Relaxed structures from a DFT study of the bcc Mo(110) / 29 O atoms per nm² / hcp Ru(0001) junction

They can include metastable forms and reference structures, such as a clean host or a free molecule. Learned potentials proposed many of the starting structures, and made any amorphous part.

One of the parted halves (Mo84O28), relaxed in r2SCAN with the first 28 atoms held:
112
Lattice="8.1495 0 0 1.4341 11.8579 0 0 0 39" pbc="T T F"
Mo 1.506 0.423 6.5
Mo 4.519 1.27 6.5
Mo 7.532 2.117 6.5
Mo 2.396 2.964 6.5
Mo 5.409 3.811 6.5
Mo 8.422 4.658 6.5
Mo 3.285 5.505 6.5
Mo 6.298 6.352 6.5
Mo 1.162 7.199 6.5
Mo 4.175 8.046 6.5
Mo 7.188 8.893 6.5
Mo 2.051 9.74 6.5
Mo 5.064 10.587 6.5
Mo 8.077 11.434 6.5
Mo 0 0 8.745
Mo 3.013 0.847 8.745
Mo 6.026 1.694 8.745
Mo 0.889 2.541 8.745
Mo 3.902 3.388 8.745
Mo 6.915 4.235 8.745
Mo 1.779 5.082 8.745
Mo 4.792 5.929 8.745
Mo 7.805 6.776 8.745
Mo 2.668 7.623 8.745
Mo 5.681 8.47 8.745
Mo 8.694 9.317 8.745
Mo 3.558 10.164 8.745
Mo 6.571 11.011 8.745
Mo 1.502 0.424 10.971
Mo 4.515 1.283 10.987
Mo 7.525 2.121 10.973
Mo 2.396 2.967 10.986
Mo 5.399 3.824 11.002
Mo 8.431 4.653 10.97
Mo 3.316 5.509 11.013
Mo 6.311 6.342 11.016
Mo 1.17 7.179 11.018
Mo 4.167 8.031 10.999
Mo 7.17 8.888 10.982
Mo 2.046 9.728 10.963
Mo 5.047 10.59 10.977
Mo 8.064 11.45 10.976
Mo 8.697 9.32 13.136
Mo 2.988 0.854 13.224
Mo 6.008 1.667 13.244
Mo 0.878 2.501 13.207
Mo 6.911 4.191 13.231
Mo 1.806 5.04 13.219
Mo 7.829 6.775 13.223
Mo 5.687 8.475 13.21
Mo 3.583 10.14 13.217
Mo 6.573 11 13.216
Mo 1.44 11.814 13.209
Mo 3.91 3.382 13.299
Mo 4.881 5.973 13.362
Mo 2.666 7.595 13.353
Mo 1.996 9.506 15.234
Mo 8.368 4.709 15.296
Mo 7.172 8.687 15.335
Mo 1.525 0.276 15.441
Mo 4.493 1.161 15.436
Mo 7.513 1.92 15.417
Mo 2.313 2.886 15.447
Mo 3.09 5.572 15.436
O 7.919 6.72 15.438
Mo 5.189 10.523 15.391
Mo 8.127 11.226 15.473
Mo 5.497 3.996 15.571
O 5.169 5.994 15.601
O 2.452 7.478 15.575
O 5.845 2.278 16.601
O 0.493 3.186 16.566
O 3.602 4.024 16.685
O 3.304 10.525 16.733
O 2.793 1.383 16.785
O 5.868 9.289 16.825
O 8.86 9.849 16.895
O 6.632 11.719 16.86
Mo 6.75 6.234 17.109
Mo 1.052 6.761 17.142
O 6.167 4.436 17.774
O 3.862 8.119 18.07
Mo 6.238 0.961 18.235
Mo 2.684 5.048 18.157
Mo 7.406 8.828 18.223
Mo 1.828 11.059 18.257
Mo 8.177 4.192 18.354
Mo 4.35 10.084 18.456
Mo 2.179 1.204 18.737
O 1.902 3.363 18.651
O 7.531 2.363 18.874
O 7.999 10.851 18.917
O 1.915 6.765 19.078
Mo 5.307 7.25 19.099
O 4.133 5.579 19.29
Mo 2.492 8.689 19.403
O 5.894 9.109 19.502
O 4.918 11.674 19.577
Mo 6.06 4.832 19.706
Mo 8.067 6.581 19.672
O 8.535 8.597 19.931
Mo 4.93 1.317 20.011
O 5.274 3.151 20.326
O 8.005 4.664 20.325
Mo 8.042 1.12 20.382
O 1.851 1.544 20.694
O 6.31 6.544 20.704
Mo 8.929 10.541 20.732
Mo 3.163 11.371 20.734
O 6.121 0.271 21.111
O 2.43 9.411 21.211
O 1.68 11.737 22.033

One of the parted halves (Ru76), relaxed in r2SCAN with the first 30 atoms held:
76
Lattice="8.1495 0 0 1.4341 11.8579 0 0 0 39" pbc="T T F"
Ru 0.333 1.227 29.099
Ru 3.049 1.227 29.099
Ru 5.766 1.227 29.099
Ru 1.706 3.598 29.099
Ru 4.423 3.598 29.099
Ru 7.139 3.598 29.099
Ru 3.079 5.97 29.099
Ru 5.796 5.97 29.099
Ru 8.512 5.97 29.099
Ru 1.736 8.342 29.099
Ru 4.453 8.342 29.099
Ru 7.169 8.342 29.099
Ru 3.11 10.713 29.099
Ru 5.826 10.713 29.099
Ru 8.543 10.713 29.099
Ru 1.694 2.02 31.221
Ru 4.41 2.02 31.221
Ru 7.127 2.02 31.221
Ru 3.067 4.392 31.221
Ru 5.783 4.392 31.221
Ru 8.5 4.392 31.221
Ru 1.724 6.763 31.221
Ru 4.44 6.763 31.221
Ru 7.157 6.763 31.221
Ru 3.097 9.135 31.221
Ru 5.814 9.135 31.221
Ru 8.53 9.135 31.221
Ru 1.754 11.507 31.221
Ru 4.471 11.507 31.221
Ru 7.187 11.507 31.221
Ru 7.167 8.328 21.137
Ru 7.149 6.592 22.745
Ru 8.654 9.229 22.746
Ru 1.701 2.047 22.797
Ru 4.389 1.992 22.8
Ru 7.133 2.012 22.805
Ru 3.062 4.379 22.802
Ru 5.785 4.402 22.797
Ru 8.498 4.392 22.799
Ru 1.741 6.767 22.793
Ru 4.415 6.76 22.794
Ru 3.095 9.107 22.794
Ru 5.687 9.225 22.75
Ru 1.742 11.511 22.797
Ru 4.483 11.526 22.8
Ru 7.189 11.552 22.794
Ru 0.339 1.232 24.838
Ru 3.043 1.235 24.842
Ru 5.765 1.232 24.838
Ru 1.71 3.597 24.844
Ru 4.417 3.59 24.84
Ru 7.137 3.595 24.843
Ru 3.077 5.968 24.829
Ru 5.787 5.968 24.846
Ru 8.519 5.968 24.846
Ru 1.731 8.338 24.846
Ru 4.457 8.337 24.847
Ru 7.168 8.342 24.826
Ru 5.83 10.724 24.845
Ru 8.541 10.723 24.847
Ru 3.108 10.712 24.851
Ru 1.692 2.022 26.981
Ru 4.409 2.022 26.981
Ru 7.127 2.02 26.982
Ru 3.067 4.393 26.983
Ru 5.781 4.392 26.975
Ru 8.498 4.395 26.974
Ru 1.721 6.767 26.991
Ru 4.441 6.767 26.99
Ru 7.156 6.761 26.961
Ru 3.096 9.134 26.971
Ru 5.812 9.138 26.965
Ru 8.531 9.136 26.963
Ru 1.753 11.507 26.976
Ru 4.471 11.506 26.975
Ru 7.186 11.505 26.989

One of the parted halves (Mo84O27), relaxed in r2SCAN with the first 28 atoms held:
111
Lattice="8.1495 0 0 1.4341 11.8579 0 0 0 39" pbc="T T F"
Mo 1.506 0.423 6.5
Mo 4.519 1.27 6.5
Mo 7.532 2.117 6.5
Mo 2.396 2.964 6.5
Mo 5.409 3.811 6.5
Mo 8.422 4.658 6.5
Mo 3.285 5.505 6.5
Mo 6.298 6.352 6.5
Mo 1.162 7.199 6.5
Mo 4.175 8.046 6.5
Mo 7.188 8.893 6.5
Mo 2.051 9.74 6.5
Mo 5.064 10.587 6.5
Mo 8.077 11.434 6.5
Mo 0 0 8.745
Mo 3.013 0.847 8.745
Mo 6.026 1.694 8.745
Mo 0.889 2.541 8.745
Mo 3.902 3.388 8.745
Mo 6.915 4.235 8.745
Mo 1.779 5.082 8.745
Mo 4.792 5.929 8.745
Mo 7.805 6.776 8.745
Mo 2.668 7.623 8.745
Mo 5.681 8.47 8.745
Mo 8.694 9.317 8.745
Mo 3.558 10.164 8.745
Mo 6.571 11.011 8.745
Mo 1.499 0.425 10.967
Mo 4.51 1.286 10.994
Mo 7.527 2.125 10.975
Mo 2.393 2.969 10.99
Mo 5.405 3.82 11.005
Mo 8.432 4.658 10.966
Mo 3.315 5.505 11.013
Mo 6.31 6.342 11.014
Mo 1.167 7.182 11.018
Mo 4.164 8.032 10.996
Mo 7.17 8.88 10.976
Mo 2.045 9.733 10.962
Mo 5.048 10.589 10.973
Mo 8.064 11.458 10.983
Mo 8.695 9.322 13.127
Mo 2.983 0.86 13.217
Mo 0.88 2.512 13.21
Mo 6.921 4.2 13.213
Mo 1.803 5.05 13.209
Mo 7.836 6.749 13.247
Mo 5.686 8.473 13.198
Mo 3.571 10.155 13.211
Mo 6.569 10.995 13.197
Mo 9.578 11.835 13.22
Mo 6.029 1.676 13.276
Mo 3.898 3.381 13.306
Mo 4.886 5.957 13.356
Mo 2.666 7.598 13.351
Mo 1.997 9.503 15.215
Mo 8.407 4.645 15.339
Mo 7.149 8.714 15.327
Mo 4.476 1.113 15.391
Mo 3.079 5.575 15.438
O 7.889 6.741 15.426
Mo 5.151 10.514 15.373
Mo 8.091 11.201 15.443
Mo 1.473 0.363 15.474
Mo 7.524 2.043 15.462
Mo 2.288 2.945 15.486
O 5.161 6 15.53
Mo 5.528 3.957 15.57
O 2.445 7.488 15.561
O 5.788 2.222 16.584
O 3.65 4.003 16.633
O 3.279 10.54 16.698
O 2.847 1.397 16.761
O 5.818 9.247 16.795
O 6.571 11.668 16.821
O 8.822 9.817 16.866
Mo 6.685 6.243 17.044
Mo 0.998 6.781 17.106
O 6.022 4.441 17.659
Mo 2.566 5.019 18.027
O 3.774 8.12 18.034
Mo 8.017 4.138 18.131
Mo 6.158 0.914 18.19
Mo 7.338 8.812 18.218
Mo 1.761 11.052 18.218
O 1.724 3.3 18.363
Mo 4.272 10.077 18.441
Mo 2.087 1.188 18.642
O 7.43 2.346 18.738
O 7.926 10.817 18.885
Mo 5.224 7.225 19.034
O 4.069 5.527 19.143
O 1.861 6.72 19.056
Mo 2.422 8.665 19.387
O 5.809 9.089 19.474
O 4.846 11.694 19.528
Mo 5.995 4.827 19.597
Mo 8.024 6.566 19.585
O 8.467 8.571 19.94
Mo 4.864 1.309 19.964
O 7.989 4.646 20.14
O 5.218 3.152 20.242
Mo 7.951 1.131 20.304
O 1.758 1.589 20.576
O 6.263 6.529 20.614
Mo 8.869 10.546 20.693
Mo 3.095 11.405 20.679
O 6.044 0.267 21.069
O 2.37 9.441 21.181
O 1.611 11.779 21.969

One of the parted halves (ORu76), relaxed in r2SCAN with the first 30 atoms held:
77
Lattice="8.1495 0 0 1.4341 11.8579 0 0 0 39" pbc="T T F"
Ru 0.333 1.227 29.099
Ru 3.049 1.227 29.099
Ru 5.766 1.227 29.099
Ru 1.706 3.598 29.099
Ru 4.423 3.598 29.099
Ru 7.139 3.598 29.099
Ru 3.079 5.97 29.099
Ru 5.796 5.97 29.099
Ru 8.512 5.97 29.099
Ru 1.736 8.342 29.099
Ru 4.453 8.342 29.099
Ru 7.169 8.342 29.099
Ru 3.11 10.713 29.099
Ru 5.826 10.713 29.099
Ru 8.543 10.713 29.099
Ru 1.694 2.02 31.221
Ru 4.41 2.02 31.221
Ru 7.127 2.02 31.221
Ru 3.067 4.392 31.221
Ru 5.783 4.392 31.221
Ru 8.5 4.392 31.221
Ru 1.724 6.763 31.221
Ru 4.44 6.763 31.221
Ru 7.157 6.763 31.221
Ru 3.097 9.135 31.221
Ru 5.814 9.135 31.221
Ru 8.53 9.135 31.221
Ru 1.754 11.507 31.221
Ru 4.471 11.507 31.221
Ru 7.187 11.507 31.221
Ru 7.174 8.317 21.123
O 3.073 5.966 21.687
Ru 3.06 4.276 22.743
Ru 7.148 6.577 22.739
Ru 1.624 6.821 22.729
Ru 4.525 6.817 22.728
Ru 5.696 9.213 22.739
Ru 8.652 9.221 22.741
Ru 4.397 2.03 22.793
Ru 7.122 2.012 22.805
Ru 1.709 2.056 22.788
Ru 5.836 4.341 22.819
Ru 8.442 4.339 22.821
Ru 3.101 9.231 22.812
Ru 1.742 11.481 22.803
Ru 4.473 11.5 22.805
Ru 7.189 11.537 22.798
Ru 0.336 1.229 24.845
Ru 3.045 1.234 24.847
Ru 5.765 1.228 24.842
Ru 1.719 3.591 24.831
Ru 4.407 3.592 24.829
Ru 5.781 5.976 24.834
Ru 8.523 5.974 24.834
Ru 1.733 8.328 24.83
Ru 4.458 8.327 24.829
Ru 7.168 8.336 24.835
Ru 5.833 10.719 24.843
Ru 8.537 10.724 24.847
Ru 7.136 3.58 24.856
Ru 3.077 5.973 24.86
Ru 3.11 10.723 24.858
Ru 1.693 2.024 26.979
Ru 4.409 2.026 26.978
Ru 7.125 2.017 26.986
Ru 3.067 4.399 26.982
Ru 5.782 4.392 26.992
Ru 8.498 4.394 26.99
Ru 1.72 6.766 26.987
Ru 4.44 6.765 26.987
Ru 7.156 6.755 26.955
Ru 3.096 9.136 26.989
Ru 5.809 9.134 26.96
Ru 8.533 9.132 26.958
Ru 1.753 11.507 26.978
Ru 4.473 11.505 26.978
Ru 7.184 11.503 26.99

One of the parted halves (Mo84O26), relaxed in r2SCAN with the first 28 atoms held:
110
Lattice="8.1495 0 0 1.4341 11.8579 0 0 0 39" pbc="T T F"
Mo 1.506 0.423 6.5
Mo 4.519 1.27 6.5
Mo 7.532 2.117 6.5
Mo 2.396 2.964 6.5
Mo 5.409 3.811 6.5
Mo 8.422 4.658 6.5
Mo 3.285 5.505 6.5
Mo 6.298 6.352 6.5
Mo 1.162 7.199 6.5
Mo 4.175 8.046 6.5
Mo 7.188 8.893 6.5
Mo 2.051 9.74 6.5
Mo 5.064 10.587 6.5
Mo 8.077 11.434 6.5
Mo 0 0 8.745
Mo 3.013 0.847 8.745
Mo 6.026 1.694 8.745
Mo 0.889 2.541 8.745
Mo 3.902 3.388 8.745
Mo 6.915 4.235 8.745
Mo 1.779 5.082 8.745
Mo 4.792 5.929 8.745
Mo 7.805 6.776 8.745
Mo 2.668 7.623 8.745
Mo 5.681 8.47 8.745
Mo 8.694 9.317 8.745
Mo 3.558 10.164 8.745
Mo 6.571 11.011 8.745
Mo 1.495 0.418 10.975
Mo 4.506 1.283 10.992
Mo 7.527 2.121 10.976
Mo 2.389 2.97 10.985
Mo 5.402 3.82 11.002
Mo 8.429 4.66 10.965
Mo 3.314 5.511 11.009
Mo 6.315 6.342 11.003
Mo 1.173 7.186 11.012
Mo 4.165 8.03 11.005
Mo 7.171 8.879 10.976
Mo 2.047 9.735 10.969
Mo 5.055 10.591 10.977
Mo 8.068 11.451 10.986
Mo 8.716 9.315 13.146
Mo 2.981 0.857 13.204
Mo 0.88 2.514 13.204
Mo 6.92 4.208 13.202
Mo 1.802 5.062 13.199
Mo 7.816 6.774 13.241
Mo 5.682 8.482 13.171
Mo 3.562 10.148 13.224
Mo 6.575 10.988 13.19
Mo 1.436 11.823 13.235
Mo 6.03 1.677 13.273
Mo 3.897 3.392 13.291
Mo 4.874 5.975 13.351
Mo 2.653 7.622 13.35
Mo 8.396 4.656 15.312
Mo 5.173 10.516 15.331
Mo 4.464 1.13 15.364
Mo 3.07 5.589 15.429
O 7.869 6.734 15.395
Mo 7.241 8.729 15.427
Mo 1.857 9.515 15.438
Mo 1.458 0.372 15.461
Mo 7.526 2.076 15.454
Mo 2.284 2.95 15.47
O 5.152 6.011 15.516
O 2.422 7.499 15.533
Mo 8.085 11.21 15.45
Mo 5.524 3.966 15.553
O 5.774 2.233 16.558
O 3.653 4.014 16.608
O 3.338 10.527 16.622
O 2.858 1.402 16.726
O 5.805 9.24 16.759
O 6.54 11.677 16.795
Mo 6.674 6.242 17.024
Mo 0.984 6.824 17.06
O 6.014 4.44 17.649
Mo 2.565 5.037 18.006
O 3.811 8.105 17.97
Mo 1.784 11.047 18.027
Mo 6.184 0.9 18.114
Mo 8.01 4.155 18.112
Mo 7.339 8.782 18.162
O 1.724 3.32 18.316
Mo 4.293 10.068 18.381
Mo 2.052 1.173 18.584
O 7.452 2.342 18.66
O 7.987 10.76 18.709
O 1.853 6.735 19.01
Mo 5.226 7.232 19.036
O 4.068 5.539 19.135
Mo 2.389 8.693 19.246
O 5.787 9.116 19.437
O 4.848 11.711 19.467
Mo 5.996 4.828 19.587
Mo 8.019 6.56 19.579
Mo 4.895 1.276 19.906
O 8.456 8.571 19.871
O 8 4.637 20.12
Mo 7.954 1.13 20.238
O 5.248 3.119 20.197
O 1.754 1.596 20.518
O 6.267 6.523 20.622
Mo 8.879 10.54 20.583
Mo 3.089 11.405 20.6
O 6.032 0.191 20.985
O 2.37 9.429 21.067
O 1.602 11.753 21.89

One of the parted halves (O2Ru76), relaxed in r2SCAN with the first 30 atoms held:
78
Lattice="8.1495 0 0 1.4341 11.8579 0 0 0 39" pbc="T T F"
Ru 0.333 1.227 29.099
Ru 3.049 1.227 29.099
Ru 5.766 1.227 29.099
Ru 1.706 3.598 29.099
Ru 4.423 3.598 29.099
Ru 7.139 3.598 29.099
Ru 3.079 5.97 29.099
Ru 5.796 5.97 29.099
Ru 8.512 5.97 29.099
Ru 1.736 8.342 29.099
Ru 4.453 8.342 29.099
Ru 7.169 8.342 29.099
Ru 3.11 10.713 29.099
Ru 5.826 10.713 29.099
Ru 8.543 10.713 29.099
Ru 1.694 2.02 31.221
Ru 4.41 2.02 31.221
Ru 7.127 2.02 31.221
Ru 3.067 4.392 31.221
Ru 5.783 4.392 31.221
Ru 8.5 4.392 31.221
Ru 1.724 6.763 31.221
Ru 4.44 6.763 31.221
Ru 7.157 6.763 31.221
Ru 3.097 9.135 31.221
Ru 5.814 9.135 31.221
Ru 8.53 9.135 31.221
Ru 1.754 11.507 31.221
Ru 4.471 11.507 31.221
Ru 7.187 11.507 31.221
Ru 7.175 8.312 21.127
O 4.417 5.172 21.425
O 0.33 1.268 21.689
Ru 1.798 2.099 22.73
Ru 7.021 2.097 22.743
Ru 3.077 4.375 22.716
Ru 5.783 4.396 22.717
Ru 4.394 6.723 22.718
Ru 1.758 11.437 22.747
Ru 4.393 1.928 22.788
Ru 8.506 4.476 22.824
Ru 7.174 6.628 22.752
Ru 1.686 6.8 22.802
Ru 3.096 9.131 22.804
Ru 5.694 9.196 22.757
Ru 8.665 9.218 22.754
Ru 4.53 11.476 22.82
Ru 7.137 11.496 22.813
Ru 3.03 1.243 24.823
Ru 5.782 1.24 24.816
Ru 1.697 3.574 24.842
Ru 4.42 3.586 24.842
Ru 7.155 3.58 24.843
Ru 3.077 5.971 24.826
Ru 5.779 5.976 24.847
Ru 7.163 8.339 24.833
Ru 3.098 10.708 24.846
Ru 8.555 10.725 24.833
Ru 0.337 1.231 24.885
Ru 8.519 5.968 24.861
Ru 1.742 8.34 24.86
Ru 4.458 8.344 24.865
Ru 5.832 10.703 24.857
Ru 1.695 2.021 26.986
Ru 4.411 2.015 26.974
Ru 7.126 2.019 26.987
Ru 3.063 4.388 26.963
Ru 5.787 4.386 26.956
Ru 8.499 4.399 27.003
Ru 1.719 6.763 26.994
Ru 4.437 6.766 26.98
Ru 7.156 6.76 26.965
Ru 3.097 9.137 26.975
Ru 5.814 9.134 26.98
Ru 8.531 9.143 26.963
Ru 1.753 11.507 26.982
Ru 4.473 11.507 26.99
Ru 7.186 11.503 27.001

One of the parted halves (Mo84O27), relaxed in r2SCAN with the first 28 atoms held:
111
Lattice="8.1495 0 0 1.4341 11.8579 0 0 0 39" pbc="T T F"
Mo 1.506 0.423 6.5
Mo 4.519 1.27 6.5
Mo 7.532 2.117 6.5
Mo 2.396 2.964 6.5
Mo 5.409 3.811 6.5
Mo 8.422 4.658 6.5
Mo 3.285 5.505 6.5
Mo 6.298 6.352 6.5
Mo 1.162 7.199 6.5
Mo 4.175 8.046 6.5
Mo 7.188 8.893 6.5
Mo 2.051 9.74 6.5
Mo 5.064 10.587 6.5
Mo 8.077 11.434 6.5
Mo 0 0 8.745
Mo 3.013 0.847 8.745
Mo 6.026 1.694 8.745
Mo 0.889 2.541 8.745
Mo 3.902 3.388 8.745
Mo 6.915 4.235 8.745
Mo 1.779 5.082 8.745
Mo 4.792 5.929 8.745
Mo 7.805 6.776 8.745
Mo 2.668 7.623 8.745
Mo 5.681 8.47 8.745
Mo 8.694 9.317 8.745
Mo 3.558 10.164 8.745
Mo 6.571 11.011 8.745
Mo 2.046 9.778 10.933
Mo 1.503 0.435 11
Mo 4.512 1.269 10.986
Mo 7.535 2.116 11.01
Mo 2.385 2.961 11.002
Mo 5.412 3.793 10.98
Mo 8.433 4.631 10.992
Mo 3.305 5.492 10.999
Mo 6.307 6.333 10.985
Mo 1.168 7.192 10.998
Mo 4.177 8.048 10.992
Mo 7.18 8.887 10.992
Mo 5.075 10.595 10.986
Mo 8.09 11.44 10.98
Mo 2.675 7.728 13.117
Mo 6.024 1.668 13.24
Mo 3.894 3.322 13.232
Mo 6.859 4.192 13.241
Mo 4.767 5.856 13.214
Mo 7.774 6.678 13.171
Mo 5.67 8.472 13.23
Mo 8.707 9.308 13.21
Mo 3.565 10.146 13.206
Mo 6.567 11.027 13.215
Mo 1.447 11.853 13.24
Mo 3.008 0.836 13.267
Mo 0.888 2.572 13.346
Mo 1.804 5.041 13.281
O 3.117 6.288 14.439
O 7.706 6.597 15.17
O 5.656 8.348 15.309
Mo 1.599 0.281 15.433
Mo 5.131 3.783 15.424
Mo 7.731 8.484 15.393
Mo 2.371 9.519 15.438
Mo 5.215 10.51 15.431
Mo 8.118 11.442 15.41
Mo 7.405 2.218 15.499
Mo 4.522 1.357 15.584
Mo 2.08 3.405 15.661
Mo 8.106 4.717 15.688
O 3.591 4.591 16.418
Mo 2.781 6.436 16.402
O 1.279 7.973 16.363
O 7.186 10.009 16.516
O 7.891 0.596 16.733
O 2.735 1.64 16.694
Mo 4.619 8.067 16.986
O 7.65 5.571 17.57
O 5.324 11.211 17.619
Mo 3.532 10.304 17.662
Mo 0.879 2.07 17.836
Mo 6.297 1.304 17.926
Mo 6.602 3.819 18.326
O 2.06 6.038 18.284
Mo 2.017 8.149 18.33
O 5.252 5.311 18.412
Mo 6.475 9.631 18.397
O 1.74 10.136 18.401
Mo 3.657 1.309 18.497
Mo 0.859 4.37 18.619
Mo 6.381 6.954 18.61
O 1.72 0.352 18.651
O 7.867 8.262 18.725
O 7.918 11.285 18.825
Mo 3.851 6.575 19.134
Mo 1.601 11.446 19.941
Mo 4.234 8.988 19.962
O 2.629 7.783 20.214
O 5.946 10.121 20.172
Mo 2.282 2.434 20.338
Mo 5.05 2.654 20.287
O 5.401 7.242 20.287
Mo 5.603 0.114 20.425
Mo 7.737 2.46 20.352
O 6.453 4.041 20.38
O 0.957 3.957 20.507
O 3.756 0.962 20.556
O 3.116 10.386 20.597
O 3.563 3.685 20.969
O 0.929 1.112 21.057
O 8.549 10.856 21.181
O 6.251 1.652 21.532

One of the parted halves (ORu76), relaxed in r2SCAN with the first 30 atoms held:
77
Lattice="8.1495 0 0 1.4341 11.8579 0 0 0 39" pbc="T T F"
Ru 0.333 1.227 29.099
Ru 3.049 1.227 29.099
Ru 5.766 1.227 29.099
Ru 1.706 3.598 29.099
Ru 4.423 3.598 29.099
Ru 7.139 3.598 29.099
Ru 3.079 5.97 29.099
Ru 5.796 5.97 29.099
Ru 8.512 5.97 29.099
Ru 1.736 8.342 29.099
Ru 4.453 8.342 29.099
Ru 7.169 8.342 29.099
Ru 3.11 10.713 29.099
Ru 5.826 10.713 29.099
Ru 8.543 10.713 29.099
Ru 1.694 2.02 31.221
Ru 4.41 2.02 31.221
Ru 7.127 2.02 31.221
Ru 3.067 4.392 31.221
Ru 5.783 4.392 31.221
Ru 8.5 4.392 31.221
Ru 1.724 6.763 31.221
Ru 4.44 6.763 31.221
Ru 7.157 6.763 31.221
Ru 3.097 9.135 31.221
Ru 5.814 9.135 31.221
Ru 8.53 9.135 31.221
Ru 1.754 11.507 31.221
Ru 4.471 11.507 31.221
Ru 7.187 11.507 31.221
Ru 7.154 8.302 21.117
O 0.324 1.242 21.667
Ru 1.776 2.083 22.726
Ru 7.034 2.081 22.741
Ru 7.131 6.597 22.744
Ru 5.69 9.196 22.749
Ru 8.644 9.207 22.743
Ru 1.754 11.421 22.741
Ru 4.391 1.985 22.79
Ru 3.05 4.366 22.795
Ru 5.804 4.379 22.795
Ru 8.507 4.469 22.811
Ru 1.747 6.758 22.789
Ru 4.418 6.774 22.79
Ru 3.091 9.16 22.799
Ru 4.527 11.473 22.816
Ru 7.136 11.504 22.81
Ru 3.032 1.24 24.825
Ru 5.777 1.238 24.821
Ru 1.713 3.578 24.822
Ru 4.417 3.587 24.848
Ru 7.141 3.583 24.831
Ru 3.08 5.968 24.826
Ru 5.779 5.974 24.847
Ru 8.519 5.977 24.848
Ru 7.169 8.336 24.833
Ru 3.1 10.717 24.847
Ru 8.553 10.721 24.827
Ru 0.333 1.231 24.892
Ru 1.733 8.336 24.85
Ru 4.456 8.331 24.851
Ru 5.831 10.708 24.851
Ru 1.692 2.02 26.982
Ru 4.41 2.016 26.971
Ru 7.127 2.019 26.984
Ru 3.064 4.389 26.977
Ru 5.785 4.388 26.969
Ru 8.501 4.396 26.986
Ru 1.721 6.764 26.99
Ru 4.438 6.764 26.992
Ru 7.156 6.758 26.963
Ru 3.096 9.139 26.969
Ru 5.811 9.137 26.969
Ru 8.532 9.14 26.961
Ru 1.752 11.506 26.977
Ru 4.475 11.505 26.991
Ru 7.184 11.502 27.001

One of the parted halves (Mo84O26), relaxed in r2SCAN with the first 28 atoms held:
110
Lattice="8.1495 0 0 1.4341 11.8579 0 0 0 39" pbc="T T F"
Mo 1.506 0.423 6.5
Mo 4.519 1.27 6.5
Mo 7.532 2.117 6.5
Mo 2.396 2.964 6.5
Mo 5.409 3.811 6.5
Mo 8.422 4.658 6.5
Mo 3.285 5.505 6.5
Mo 6.298 6.352 6.5
Mo 1.162 7.199 6.5
Mo 4.175 8.046 6.5
Mo 7.188 8.893 6.5
Mo 2.051 9.74 6.5
Mo 5.064 10.587 6.5
Mo 8.077 11.434 6.5
Mo 0 0 8.745
Mo 3.013 0.847 8.745
Mo 6.026 1.694 8.745
Mo 0.889 2.541 8.745
Mo 3.902 3.388 8.745
Mo 6.915 4.235 8.745
Mo 1.779 5.082 8.745
Mo 4.792 5.929 8.745
Mo 7.805 6.776 8.745
Mo 2.668 7.623 8.745
Mo 5.681 8.47 8.745
Mo 8.694 9.317 8.745
Mo 3.558 10.164 8.745
Mo 6.571 11.011 8.745
Mo 2.037 9.762 10.943
Mo 1.5 0.436 11.006
Mo 4.514 1.266 10.988
Mo 7.536 2.121 11.014
Mo 2.394 2.97 11.003
Mo 5.426 3.793 10.967
Mo 8.446 4.644 10.994
Mo 3.31 5.501 10.979
Mo 6.327 6.343 10.982
Mo 1.176 7.194 10.999
Mo 4.178 8.056 10.986
Mo 7.177 8.89 11.004
Mo 5.056 10.593 10.984
Mo 8.073 11.44 10.983
Mo 4.862 5.83 13.121
Mo 3.908 3.337 13.189
Mo 7.793 6.655 13.241
Mo 2.659 7.723 13.167
Mo 5.637 8.501 13.24
Mo 8.652 9.274 13.213
Mo 3.523 10.159 13.213
Mo 6.528 11.031 13.237
Mo 9.561 11.832 13.228
Mo 2.972 0.859 13.263
Mo 6.013 1.692 13.25
Mo 0.897 2.578 13.315
Mo 6.878 4.205 13.264
Mo 1.812 5.07 13.302
O 3.379 6.279 14.364
O 7.53 6.531 15.247
O 5.509 8.384 15.285
Mo 7.462 2.204 15.416
Mo 7.54 8.448 15.419
Mo 2.194 9.49 15.435
Mo 8.101 11.335 15.393
Mo 1.485 0.309 15.461
Mo 4.483 1.381 15.462
Mo 5.026 10.616 15.528
Mo 2.283 3.105 15.586
Mo 5.161 3.931 15.709
Mo 8.245 4.707 15.842
Mo 2.529 6.537 16.077
O 3.375 4.634 16.214
O 1.089 8.004 16.41
O 7.021 10.016 16.499
O 7.831 0.591 16.698
Mo 4.442 8.09 16.992
Mo 6.021 1.378 17.548
O 5.298 5.346 17.575
Mo 0.881 2.029 17.695
Mo 3.125 10.23 17.73
O 5.021 10.954 17.671
Mo 3.272 1.087 17.821
O 7.813 5.533 17.799
Mo 6.628 3.834 17.885
O 2.121 6.084 17.962
Mo 1.965 8.098 18.387
Mo 6.459 9.519 18.379
Mo 1.269 4.368 18.492
Mo 6.342 6.867 18.49
O 7.472 11.438 18.546
O 1.406 0.243 18.675
O 7.844 8.186 18.757
O 1.518 10.017 18.849
Mo 3.913 6.386 18.923
O 3.241 4.244 19.451
Mo 4.7 2.752 19.588
O 6.145 4.177 19.835
Mo 4.404 8.77 19.911
O 3.684 0.969 19.962
Mo 2.201 2.496 19.99
Mo 7.428 2.599 20.032
O 2.757 7.574 20.141
O 5.964 10.079 20.137
Mo 5.597 0.202 20.25
O 5.421 7.056 20.21
Mo 2.086 11.309 20.318
O 0.751 3.875 20.395
O 0.822 1.295 20.933
O 3.303 10.184 20.988
O 5.814 1.952 21.099
O 8.536 11.218 21.08
